Relaxed crystal structures

Hg3CrO2F6 (R-3m), relaxed in r2SCAN+U+rVV10:
{"group": "R-3m", "cell": {"a": 7.188, "c": 11.13}, "sites": [["Hg", "9d", 0.5, 0, 0.5], ["Cr", "3b", 0, 0, 0.5], ["O", "6c", 0, 0, 0.1571], ["F", "18h", 0.1193, 0.8807, 0.5961]]}

NiCrF6 (R-3), relaxed in r2SCAN+U+rVV10:
{"group": "R-3", "cell": {"a": 4.848, "c": 13.259}, "sites": [["Cr", "3a", 0, 0, 0], ["Ni", "3b", 0, 0, 0.5], ["F", "18f", 0.2977, 0.3155, 0.08]]}

KCr2F6 (I-4m2), relaxed in r2SCAN+U+rVV10:
{"group": "I-4m2", "cell": {"a": 5.527, "c": 8.297}, "sites": [["K", "2c", 0, 0.5, 0.25], ["Cr", "2a", 0, 0, 0], ["Cr", "2b", 0, 0, 0.5], ["F", "4e", 0, 0, 0.2307], ["F", "8g", 0.2461, 0.2461, 0]]}

KPdCrF6 (F-43m), relaxed in r2SCAN+U+rVV10:
{"group": "F-43m", "cell": {"a": 8.104}, "sites": [["K", "4c", 0.25, 0.25, 0.25], ["Cr", "4a", 0, 0, 0], ["Pd", "4b", 0.5, 0.5, 0.5], ["F", "24f", 0.2357, 0, 0]]}

CrOF2 (C2/c), relaxed in r2SCAN+U+rVV10:
{"group": "C2/c", "cell": {"a": 8.249, "b": 4.957, "c": 5.188, "beta": 123.94}, "sites": [["Cr", "4c", 0.25, 0.25, 0], ["O", "4e", 0, 0.6557, 0.25], ["F", "8f", 0.1889, 0.926, 0.763]]}

AgPdCrF6 (R3), relaxed in r2SCAN+U+rVV10:
{"group": "R3", "cell": {"a": 5.647, "c": 13.28}, "sites": [["Ag", "3a", 0, 0, 0.255], ["Cr", "3a", 0, 0, 0.0039], ["Pd", "3a", 0, 0, 0.5012], ["F", "9b", 0.2444, 0.3035, 0.0847], ["F", "9b", 0.7589, 0.6934, 0.9222]]}
